Relaxed structures from a DFT study of these cases:
- an O vacancy with added NH near the interface of amorphous Al2O3 on amorphous InGaZnO4
- an O vacancy near the interface of amorphous Al2O3 on amorphous InGaZnO4

They can include metastable forms and reference structures, such as a clean host or a free molecule. Learned potentials proposed many of the starting structures, and made any amorphous part.

A periodic cell (Al52Ga20HIn20NO157Zn20), relaxed in r2SCAN:
271
Lattice="11 0 0 0 11 0 0 0 25.6374" pbc="T T T"
O 7.586 9.481 0.226
O 0.292 9.919 0.249
Ga 8.308 3.756 0.319
In 2.579 3.948 0.495
Zn 6.956 0.253 0.685
Zn 3.565 0.538 0.686
O 5.718 7.185 0.665
Ga 5.7 5.298 1.084
O 8.975 5.332 1.103
In 3.587 7.51 1.083
O 1.4 7.719 1.139
In 9.422 9.089 1.059
O 5.858 3.227 1.181
In 10.957 6.145 1.178
O 3.846 5.384 1.316
O 3.092 2.203 1.641
O 9.091 2.665 1.613
Zn 10.993 2.893 1.647
O 3.356 9.805 1.591
O 0.416 0.972 1.749
Zn 1.479 9.641 1.851
O 0.936 4.471 2.184
O 5.828 0.283 2.348
O 9.646 7.543 2.542
O 8.802 10.601 2.464
Ga 5.807 2.114 2.579
O 6.397 5.548 2.874
Zn 8.451 5.812 2.964
Ga 10.375 0.301 3.094
O 4.301 7.69 3.093
Ga 2.844 2.021 3.436
Zn 8.857 2.874 3.515
O 0.404 9.725 3.5
In 4.283 9.872 3.487
O 1.052 6.713 3.71
O 7.169 2.08 3.826
O 4.597 2.676 3.892
Zn 4.987 4.688 3.982
Ga 1.337 4.868 3.976
Ga 10.736 7.979 3.981
O 2.909 0.35 4.14
In 7.384 10.914 4.133
O 9.352 4.548 4.265
Zn 2.875 7.113 4.275
In 6.036 7.313 4.298
O 1.631 2.998 4.364
O 10.106 1.463 4.492
O 6.037 9.377 4.454
O 3.202 5.181 4.567
O 7.93 6.889 5.012
Zn 1.611 10.19 5.034
O 2.961 8.829 5.128
Ga 5.701 2.411 5.511
O 6.165 4.218 5.538
O 8.77 10.055 5.483
Zn 0.112 2.949 5.661
O 10.653 8.118 5.782
O 6.566 0.875 5.934
O 0.84 4.899 5.895
In 8.272 4.979 5.972
O 5.05 6.815 6.122
In 2.779 4.037 6.383
In 9.765 0.54 6.495
O 4.123 2.317 6.587
In 8.664 8.234 6.608
Zn 0.276 6.519 6.74
O 0.823 10.742 6.721
In 3.868 8.279 6.94
O 9.703 2.625 7.025
Zn 2.715 0.921 7.106
O 1.475 2.517 7.174
O 4.122 10.386 7.308
Zn 5.636 5.379 7.369
O 9.397 6.287 7.394
O 1.735 7.663 7.602
In 6.329 10.814 7.668
O 7.416 4.423 7.801
O 7.016 8.803 7.793
Ga 0.796 9.274 7.873
O 3.979 4.502 8.031
O 8.412 0.402 8.14
In 8.068 2.544 8.513
O 6.054 1.873 8.634
Ga 4.386 2.703 8.553
O 10.094 9.022 8.587
In 0.228 3.027 8.801
Zn 8.529 5.498 9.033
O 4.173 8.313 9.05
O 3.301 1.158 9.117
Ga 3.847 10.207 9.215
O 5.905 6.101 9.254
O 1.925 9.744 9.333
O 10.926 1.084 9.507
O 9.427 3.793 9.649
Zn 2.226 7.582 9.572
In 6.286 8.134 9.649
O 5.667 10.389 9.807
O 1.689 3.858 10.004
In 9.329 10.914 9.988
Zn 1.617 0.493 10.114
Ga 9.974 7.878 10.102
O 8.299 7.062 10.208
Ga 4.668 5.271 10.317
O 0.462 6.881 10.349
O 4.526 3.405 10.374
Zn 6.088 1.264 10.544
O 8.042 1.498 10.575
O 3.176 6.388 10.752
Ga 2.88 2.968 11.196
O 9.77 9.348 11.27
In 1.183 5.279 11.575
O 2.161 1.364 11.698
In 9.166 2.829 11.732
O 3.361 9.348 11.799
Zn 7.509 6.28 11.948
Ga 4.208 7.5 11.941
O 5.879 8.475 11.914
O 5.422 5.919 11.991
O 5.173 1.243 12.212
O 10.958 3.616 12.257
Zn 4.962 10.338 12.347
O 8.147 4.56 12.382
O 2.833 4.209 12.527
O 10.1 1.032 12.76
Ga 0.922 1.237 13.041
Ga 9.802 8.917 13.067
O 8.283 7.762 13.181
Ga 2.292 9.105 13.316
Zn 4.331 4.916 13.418
O 0.556 8.246 13.388
O 3.279 7.349 13.497
Ga 5.902 2.081 13.642
O 0.581 5.574 13.608
O 7.758 2.205 13.668
Ga 6.663 8.438 13.72
O 1.538 10.73 13.914
O 5.874 3.882 14.014
Al 7.762 4.067 14.03
O 6.161 10.177 14.016
Al 0.069 3.956 14.05
O 0.994 2.477 14.347
Al 0.665 6.943 14.606
O 9.547 9.897 14.571
In 9.281 1.081 14.762
O 9.438 3.733 14.834
O 7.503 5.579 15.024
O 3.144 9.232 15.097
O 5.768 7.604 15.207
O 5.277 1.486 15.327
O 4.141 5.702 15.342
Al 3.66 7.506 15.32
O 10.223 7.183 15.579
Al 6.082 10.944 15.608
O 1.984 6.774 15.717
Al 1.977 10.434 15.653
O 3.076 3.41 15.834
Al 5.853 5.676 15.79
Al 9.927 8.914 15.997
Al 1.418 2.514 16.093
O 0.671 4.269 16.061
Al 2.453 5.053 16.084
Al 8.646 6.488 16.068
N 7.827 0.296 16.173
O 2.272 0.994 16.319
H 8.122 10.331 16.281
Al 4.598 2.777 16.414
O 8.24 8.272 16.369
O 0.514 9.633 16.383
O 10.582 1.878 16.523
Al 9.845 3.567 16.669
O 5.762 4.109 16.772
O 5.528 9.748 16.777
Al 6.535 8.223 16.913
O 8.083 2.805 17.247
O 8.951 5.135 17.192
O 6.702 6.399 17.336
O 3.976 7.656 17.294
Al 7.299 4.322 17.621
O 2.755 10.161 17.713
Al 7.901 1.161 17.807
O 4.323 1.935 17.928
O 2.526 5.217 17.856
Al 4.211 9.3 17.86
O 1.573 2.594 18.072
Al 1.01 9.584 18.106
Al 2.654 1.057 18.154
Al 2.756 6.873 18.348
O 10.339 3.524 18.508
Al 10.9 1.792 18.614
O 1.401 7.945 18.58
O 10.227 9.104 18.606
O 6.492 0.53 18.679
Al 1.171 4.307 18.659
O 6.751 8.507 18.699
O 0.892 0.217 18.834
O 9.331 0.824 18.785
O 0.138 5.755 18.911
Al 7.221 6.795 19.14
Al 9.477 5.05 19.219
O 7.48 4.747 19.329
O 8.958 6.839 19.326
Al 10.714 7.446 19.295
Al 5.129 1.515 19.485
O 4.567 9.344 19.646
Al 9.494 10.311 19.677
Al 6.393 9.97 19.804
O 3.358 0.895 19.897
O 3.48 6.738 19.959
O 5.968 6.395 20.343
O 0.462 1.929 20.446
O 1.895 4.251 20.36
O 6.005 2.805 20.463
O 8.004 10.164 20.523
Al 0.981 0.218 20.727
Al 6.172 4.63 20.788
Al 4.859 7.765 20.754
O 5.576 0.353 20.903
O 2.072 9.771 20.86
O 9.78 4.717 20.953
O 0.116 7.484 21.025
Al 3.768 10.476 20.961
Al 2.966 5.48 21.076
O 10.452 10.391 21.108
Al 1.311 3.002 21.486
O 6.216 8.773 21.474
O 4.398 4.579 21.643
Al 6.611 1.66 21.828
Al 0.071 5.786 21.826
Al 1.674 8.184 21.787
O 3.625 8.254 22.016
O 1.842 6.289 22.172
Al 7.604 9.614 22.153
O 8.277 2.343 22.26
O 7.202 4.861 22.305
Al 8.884 4.196 22.398
O 1.012 0.489 22.547
O 2.71 2.464 22.508
O 0.451 3.982 22.648
O 3.876 10.935 22.775
Al 4.16 3.376 22.923
Al 10.623 10.254 22.889
O 7.003 0.103 23.023
O 9.075 9.081 23.008
O 5.625 2.402 23.137
O 9.802 5.941 23.107
Al 2.483 0.865 23.32
O 0.783 8.872 23.289
O 5.039 6.443 23.608
Al 4.157 7.913 23.642
Al 6.592 5.761 23.715
Al 9.292 7.465 23.775
Al 5.362 10.832 23.752
Al 8.714 1.724 23.882
O 10.011 0.537 24.203
O 9.323 3.545 24.214
O 7.593 7.166 24.202
Al 0.108 3.946 24.341
O 5.372 9.125 24.261
O 4.072 3.483 24.691
O 2.841 8.047 24.774
O 2.16 0.542 24.98
Al 5.725 2.649 25.029
Al 1.058 8.399 25.024
O 6.704 4.607 25.102
O 5.208 0.815 25.238
O 7.513 1.955 25.19
O 1.003 5.16 25.223
O 10.28 7.668 25.24
Al 6.57 8.222 25.21
O 0.598 2.586 25.353
Al 0.455 0.752 25.516

A periodic cell (Al52Ga20HIn20NO157Zn20), relaxed in r2SCAN:
271
Lattice="11 0 0 0 11 0 0 0 25.6374" pbc="T T T"
O 7.589 9.482 0.236
Ga 8.297 3.742 0.324
O 0.287 9.919 0.255
In 2.575 3.946 0.502
Zn 6.932 0.247 0.676
Zn 3.564 0.532 0.683
O 5.716 7.183 0.658
Ga 5.701 5.298 1.087
O 8.979 5.319 1.09
In 3.588 7.511 1.085
O 1.4 7.717 1.133
In 9.423 9.089 1.079
O 5.868 3.223 1.185
In 10.958 6.14 1.166
O 3.846 5.384 1.317
O 3.095 2.198 1.635
O 9.073 2.652 1.625
O 3.361 9.797 1.585
Zn 10.976 2.887 1.654
O 0.407 0.968 1.763
Zn 1.485 9.638 1.849
O 0.933 4.462 2.175
O 5.818 0.277 2.332
O 9.662 7.522 2.539
O 8.822 10.57 2.523
Ga 5.816 2.1 2.579
O 6.408 5.548 2.872
Zn 8.459 5.79 2.952
Ga 10.395 0.292 3.132
O 4.328 7.692 3.092
Ga 2.861 2.011 3.432
Zn 8.862 2.842 3.535
O 0.424 9.708 3.502
In 4.312 9.873 3.475
O 1.087 6.702 3.696
O 7.166 2.053 3.842
O 4.611 2.667 3.892
Zn 5.005 4.682 3.986
Ga 1.347 4.856 3.965
Ga 10.762 7.955 3.972
O 2.927 0.34 4.135
In 7.434 10.911 4.202
O 1.639 2.983 4.349
O 9.345 4.532 4.256
Zn 2.906 7.105 4.282
In 6.066 7.323 4.303
O 10.099 1.439 4.537
O 6.062 9.39 4.458
O 3.213 5.168 4.559
O 7.952 6.898 5.029
Zn 1.633 10.169 5.026
O 2.995 8.823 5.131
Ga 5.725 2.396 5.514
O 6.178 4.207 5.537
Zn 0.114 2.902 5.649
O 8.791 10.068 5.59
O 10.687 8.094 5.767
O 0.837 4.87 5.875
O 6.635 0.898 5.999
In 8.278 4.982 5.965
O 5.065 6.798 6.111
In 2.78 4.018 6.361
In 9.795 0.508 6.649
O 4.128 2.302 6.568
Zn 0.301 6.496 6.728
In 8.714 8.223 6.657
O 0.87 10.724 6.725
In 3.912 8.276 6.941
Zn 2.731 0.894 7.084
O 9.713 2.607 7.06
O 1.484 2.502 7.165
O 4.168 10.376 7.32
Zn 5.639 5.364 7.362
O 9.424 6.246 7.383
O 1.786 7.622 7.583
In 6.381 10.812 7.723
O 7.42 4.422 7.798
O 7.01 8.787 7.795
Ga 0.826 9.225 7.837
O 3.973 4.492 8.018
O 8.439 0.391 8.315
In 8.056 2.549 8.522
Ga 4.367 2.695 8.528
O 10.121 8.912 8.474
O 6.038 1.88 8.628
In 0.231 3.041 8.78
Zn 8.529 5.51 9.02
O 3.298 1.15 9.098
O 4.19 8.3 9.062
Ga 3.856 10.193 9.216
O 5.905 6.085 9.253
O 1.933 9.722 9.313
O 10.924 1.077 9.448
O 9.439 3.821 9.649
Zn 2.224 7.566 9.56
In 6.295 8.124 9.646
O 5.651 10.405 9.862
O 1.673 3.873 10.004
Ga 9.97 7.904 10.045
Zn 1.616 0.489 10.051
O 8.296 7.073 10.195
In 9.334 0.123 10.307
Ga 4.659 5.261 10.303
O 4.508 3.391 10.369
O 0.453 6.899 10.356
Zn 6.002 1.343 10.543
O 7.944 1.658 10.63
O 3.163 6.371 10.748
Ga 2.857 2.973 11.191
O 9.76 9.344 11.248
In 1.175 5.293 11.575
O 2.137 1.36 11.655
In 9.14 2.971 11.71
O 3.365 9.336 11.782
Zn 7.478 6.333 11.936
Ga 4.198 7.491 11.931
O 5.883 8.451 11.921
O 5.402 5.906 11.984
O 5.136 1.248 12.233
O 10.968 3.601 12.273
Zn 4.982 10.331 12.292
O 8.139 4.64 12.422
O 2.806 4.192 12.544
O 10.054 0.984 12.562
Ga 0.872 1.224 12.963
Ga 9.799 8.904 13.046
O 8.274 7.778 13.191
Ga 2.284 9.106 13.289
Zn 4.32 4.905 13.41
O 0.546 8.244 13.378
O 3.264 7.348 13.487
Ga 5.9 2.077 13.643
O 0.546 5.578 13.597
O 7.761 2.223 13.659
Ga 6.651 8.447 13.73
O 1.502 10.73 13.866
O 5.865 3.879 14.012
Al 7.738 4.089 14.046
O 6.155 10.187 14.007
Al 0.057 3.958 14.072
O 0.86 2.389 14.344
O 9.553 9.928 14.535
Al 0.647 6.945 14.598
In 9.275 1.097 14.721
O 9.41 3.74 14.84
O 7.478 5.593 15.037
O 3.11 9.238 15.079
O 5.747 7.613 15.211
O 5.274 1.494 15.329
O 4.123 5.703 15.332
Al 3.635 7.511 15.31
O 10.205 7.199 15.568
Al 1.938 10.444 15.608
Al 6.074 10.95 15.604
O 1.965 6.769 15.706
O 3.051 3.396 15.797
Al 5.829 5.697 15.8
O 0.662 4.258 15.999
Al 9.909 8.934 15.969
Al 1.384 2.499 16.077
Al 2.439 5.046 16.063
Al 8.631 6.502 16.069
N 7.823 0.31 16.155
O 2.248 0.987 16.302
H 8.121 10.346 16.265
Al 4.579 2.784 16.404
O 8.223 8.292 16.351
O 0.492 9.647 16.369
O 10.55 1.879 16.534
Al 9.802 3.56 16.673
O 5.736 4.124 16.774
O 5.513 9.755 16.772
Al 6.522 8.236 16.913
O 8.058 2.818 17.247
O 8.937 5.145 17.189
O 6.69 6.413 17.34
O 3.955 7.66 17.282
Al 7.276 4.338 17.622
O 2.741 10.168 17.718
Al 7.887 1.167 17.797
O 2.504 5.212 17.836
O 4.301 1.943 17.918
Al 4.193 9.304 17.854
Al 2.636 1.056 18.143
O 1.555 2.598 18.052
Al 0.997 9.591 18.093
Al 2.737 6.87 18.335
O 10.327 3.533 18.5
Al 10.882 1.795 18.607
O 1.386 7.949 18.561
O 10.217 9.113 18.605
O 6.476 0.537 18.666
Al 1.161 4.305 18.666
O 6.744 8.519 18.695
O 0.875 0.223 18.825
O 9.312 0.832 18.783
O 0.131 5.758 18.911
Al 7.212 6.807 19.143
Al 9.466 5.059 19.217
O 7.469 4.759 19.328
O 8.95 6.848 19.319
Al 10.707 7.454 19.289
Al 5.114 1.524 19.475
O 4.555 9.347 19.64
Al 9.483 10.319 19.675
Al 6.38 9.979 19.8
O 3.342 0.904 19.889
O 3.465 6.738 19.946
O 5.955 6.403 20.34
O 0.454 1.937 20.436
O 1.891 4.248 20.357
O 5.995 2.812 20.454
O 7.992 10.172 20.518
Al 0.971 0.223 20.72
Al 4.845 7.771 20.748
Al 6.161 4.636 20.788
O 5.563 0.361 20.893
O 9.771 4.723 20.949
O 2.063 9.775 20.854
O 0.109 7.491 21.02
Al 3.756 10.486 20.951
Al 2.956 5.483 21.072
O 10.442 10.4 21.105
Al 1.302 3.002 21.486
O 6.203 8.781 21.466
O 4.389 4.584 21.64
Al 6.601 1.667 21.822
Al 0.06 5.792 21.824
Al 1.665 8.188 21.785
O 3.614 8.25 22.013
Al 7.595 9.617 22.147
O 1.83 6.289 22.166
O 8.27 2.346 22.254
O 7.195 4.866 22.303
Al 8.878 4.199 22.397
O 1.006 0.498 22.538
O 2.703 2.469 22.509
O 0.437 3.98 22.644
O 3.866 10.936 22.767
Al 4.153 3.383 22.924
Al 10.615 10.26 22.887
O 6.992 0.107 23.013
O 9.066 9.084 23.002
O 5.619 2.41 23.13
O 9.793 5.947 23.103
Al 2.475 0.868 23.32
O 0.776 8.879 23.287
O 5.033 6.443 23.601
Al 4.154 7.913 23.64
Al 6.587 5.762 23.717
Al 5.353 10.832 23.743
Al 9.286 7.47 23.776
Al 8.71 1.727 23.876
O 10.005 0.537 24.2
O 9.316 3.543 24.211
O 7.587 7.168 24.203
Al 0.102 3.938 24.341
O 5.372 9.127 24.257
O 4.067 3.485 24.692
O 2.838 8.051 24.77
O 2.151 0.541 24.979
Al 5.721 2.653 25.027
Al 1.054 8.403 25.023
O 6.696 4.604 25.099
O 5.2 0.817 25.225
O 7.508 1.952 25.184
O 1.004 5.154 25.214
O 10.275 7.673 25.24
Al 6.571 8.226 25.213
O 0.583 2.581 25.36
Al 0.448 0.749 25.525

A periodic cell (Al52Ga20HIn20NO157Zn20), relaxed in r2SCAN:
271
Lattice="11 0 0 0 11 0 0 0 25.6374" pbc="T T T"
O 7.577 9.469 0.233
O 0.293 9.91 0.238
Ga 8.301 3.744 0.317
In 2.572 3.945 0.496
Zn 6.955 0.245 0.689
Zn 3.565 0.539 0.701
O 5.712 7.173 0.665
Ga 5.696 5.289 1.082
O 8.967 5.322 1.095
In 3.584 7.504 1.085
O 1.397 7.711 1.142
In 9.42 9.085 1.055
O 5.854 3.223 1.18
In 10.949 6.138 1.185
O 3.841 5.377 1.324
O 3.091 2.208 1.649
O 9.088 2.657 1.611
Zn 10.991 2.89 1.646
O 3.354 9.801 1.595
O 0.413 0.966 1.744
Zn 1.476 9.638 1.842
O 0.93 4.468 2.191
O 5.826 0.281 2.354
O 9.645 7.536 2.541
O 8.796 10.597 2.458
Ga 5.803 2.113 2.58
O 6.397 5.548 2.869
Zn 8.445 5.808 2.954
Ga 10.37 0.297 3.087
O 4.302 7.689 3.094
Ga 2.845 2.026 3.442
Zn 8.859 2.874 3.513
O 0.403 9.723 3.493
In 4.279 9.872 3.49
O 1.057 6.715 3.715
O 7.168 2.083 3.825
O 4.598 2.678 3.896
Zn 4.984 4.692 3.974
Ga 1.339 4.871 3.98
Ga 10.737 7.978 3.977
O 2.909 0.356 4.144
In 7.38 10.917 4.133
O 9.354 4.552 4.256
Zn 2.879 7.117 4.285
In 6.038 7.318 4.295
O 1.632 3.002 4.369
O 10.107 1.463 4.482
O 6.03 9.384 4.466
O 3.204 5.184 4.572
O 7.931 6.898 5.008
Zn 1.607 10.194 5.027
O 2.965 8.84 5.126
Ga 5.713 2.422 5.509
O 6.17 4.23 5.526
O 8.77 10.056 5.473
Zn 0.121 2.949 5.662
O 10.658 8.126 5.776
O 6.589 0.893 5.947
O 0.848 4.904 5.904
In 8.274 4.989 5.959
O 5.051 6.827 6.12
In 2.788 4.048 6.393
In 9.766 0.542 6.481
O 4.139 2.329 6.593
In 8.67 8.241 6.605
Zn 0.288 6.533 6.737
O 0.826 10.757 6.715
In 3.885 8.305 6.936
O 9.714 2.622 7.015
Zn 2.728 0.931 7.109
O 1.488 2.518 7.173
O 4.13 10.409 7.313
Zn 5.642 5.396 7.364
O 9.404 6.292 7.381
O 1.752 7.686 7.589
In 6.341 10.821 7.674
O 7.413 4.425 7.784
O 7.023 8.81 7.795
Ga 0.808 9.29 7.864
O 3.997 4.513 8.034
O 8.43 0.406 8.139
In 8.071 2.542 8.491
O 6.066 1.873 8.65
Ga 4.406 2.713 8.553
O 10.099 9.034 8.555
In 0.25 3.046 8.799
Zn 8.522 5.503 9.008
O 4.184 8.34 9.048
O 3.309 1.175 9.132
Ga 3.862 10.234 9.228
O 5.912 6.119 9.252
O 1.931 9.769 9.332
O 10.929 1.125 9.57
O 9.425 3.796 9.604
Zn 2.252 7.629 9.56
In 6.296 8.151 9.66
O 5.687 10.4 9.808
O 1.718 3.919 9.958
In 9.338 10.914 9.989
Zn 1.624 0.501 10.145
Ga 9.975 7.882 10.061
O 8.309 7.052 10.186
Ga 4.679 5.282 10.314
O 0.489 6.928 10.316
O 4.548 3.411 10.372
Zn 6.095 1.27 10.571
O 8.052 1.493 10.586
O 3.199 6.433 10.749
Ga 2.87 3.007 11.148
O 9.757 9.325 11.245
In 9.215 2.861 11.645
In 1.279 5.402 11.57
O 2.176 1.414 11.709
O 3.393 9.396 11.829
Zn 7.491 6.239 11.909
O 5.906 8.476 11.94
O 5.428 5.92 11.986
Ga 4.233 7.524 11.965
O 10.957 3.789 12.11
O 5.275 1.204 12.289
O 8.099 4.49 12.337
Zn 5.033 10.31 12.426
O 2.852 4.24 12.481
O 10.138 1.215 12.778
Ga 9.819 8.784 13.027
Ga 0.962 1.316 13.076
O 8.285 7.64 13.153
O 0.591 8.226 13.342
Ga 2.278 9.141 13.315
Zn 4.35 4.88 13.4
O 3.286 7.378 13.498
Ga 5.97 2.022 13.741
O 0.71 5.613 13.673
Ga 6.718 8.382 13.773
O 7.809 2.24 13.935
Al 0.042 4.031 13.852
O 1.471 10.771 13.915
O 5.865 3.837 13.985
Al 7.772 4.094 14.019
O 6.268 10.132 14.075
O 1.035 2.655 14.316
O 9.441 9.903 14.349
Al 0.643 7.01 14.677
In 9.334 1.013 14.79
O 9.523 3.995 14.795
O 7.433 5.582 14.998
O 3.004 9.226 15.123
O 5.683 7.566 15.206
O 4.099 5.677 15.316
Al 3.633 7.518 15.311
O 5.509 1.419 15.484
O 10.168 7.296 15.532
Al 1.826 10.436 15.671
Al 6.369 10.825 15.709
Al 5.799 5.655 15.775
O 1.98 6.783 15.776
O 3.085 3.38 15.869
Al 8.687 6.483 15.938
Al 9.447 9.337 16.036
Al 1.404 2.538 16.09
Al 2.504 5.061 16.108
O 2.204 0.998 16.316
O 8.064 8.154 16.281
N 8.148 10.952 16.315
O 10.53 1.981 16.384
H 7.295 2.487 16.399
Al 4.589 2.693 16.444
O 0.753 4.31 16.36
O 0.265 9.794 16.39
Al 10.018 3.726 16.596
O 5.742 4.054 16.721
O 5.509 9.724 16.786
Al 6.416 8.141 16.941
O 8.87 5.09 17.118
O 7.795 2.655 17.218
O 3.983 7.685 17.292
O 6.57 6.3 17.403
Al 7.221 4.409 17.626
O 2.649 10.142 17.695
Al 7.953 0.927 17.841
Al 4.152 9.348 17.834
O 2.63 5.234 17.885
O 4.268 1.882 17.957
O 1.512 2.562 18.127
Al 0.865 9.584 18.074
Al 2.582 1.022 18.177
Al 2.736 6.915 18.326
O 10.186 3.471 18.474
Al 1.203 4.337 18.548
O 1.33 7.94 18.515
O 6.465 0.459 18.671
O 6.733 8.458 18.714
O 10.155 9.09 18.682
Al 10.874 1.826 18.755
O 0.835 0.207 18.879
O 9.325 0.863 18.907
O 0.097 5.707 18.859
Al 9.453 4.993 19.248
Al 7.195 6.771 19.158
O 7.472 4.675 19.343
O 8.931 6.773 19.328
Al 10.678 7.408 19.268
Al 5.1 1.463 19.496
O 4.538 9.335 19.627
Al 9.485 10.308 19.749
Al 6.369 9.922 19.807
O 3.31 0.848 19.922
O 3.439 6.774 19.956
O 1.869 4.266 20.323
O 5.938 6.353 20.347
O 0.443 1.921 20.521
O 5.97 2.767 20.467
O 7.975 10.154 20.543
Al 4.84 7.747 20.738
Al 0.976 0.193 20.769
Al 6.141 4.59 20.793
O 5.554 0.319 20.907
O 2.042 9.733 20.874
O 9.784 4.672 20.971
Al 2.949 5.48 21.046
O 0.111 7.431 20.998
Al 3.741 10.425 20.981
O 10.436 10.39 21.167
Al 1.33 3.03 21.479
O 6.204 8.74 21.461
O 4.372 4.565 21.629
Al 6.587 1.63 21.832
Al 0.074 5.76 21.837
Al 1.654 8.154 21.78
O 3.63 8.267 22.014
O 1.85 6.284 22.175
Al 7.579 9.592 22.166
O 8.255 2.321 22.262
O 7.182 4.84 22.303
Al 8.857 4.171 22.401
O 2.706 2.452 22.502
O 1.019 0.443 22.589
O 0.492 4.003 22.659
O 3.867 10.92 22.791
Al 4.149 3.372 22.923
Al 10.614 10.231 22.93
O 6.98 0.084 23.031
O 9.051 9.065 23.027
O 5.613 2.395 23.139
O 9.794 5.926 23.109
Al 2.486 0.863 23.335
O 0.755 8.822 23.292
O 5.022 6.423 23.606
Al 4.15 7.899 23.638
Al 6.578 5.747 23.712
Al 9.285 7.447 23.782
Al 5.347 10.815 23.768
Al 8.707 1.712 23.882
O 9.998 0.527 24.222
O 9.322 3.531 24.201
O 7.582 7.147 24.203
Al 0.104 3.949 24.34
O 5.369 9.107 24.262
O 4.062 3.477 24.692
O 2.838 8.038 24.775
O 2.165 0.553 24.999
Al 5.718 2.643 25.027
Al 1.053 8.376 25.025
O 6.696 4.593 25.096
O 5.205 0.808 25.247
O 7.508 1.949 25.191
O 0.996 5.161 25.231
Al 6.567 8.208 25.213
O 10.267 7.654 25.252
O 0.591 2.588 25.352
Al 0.454 0.75 25.515
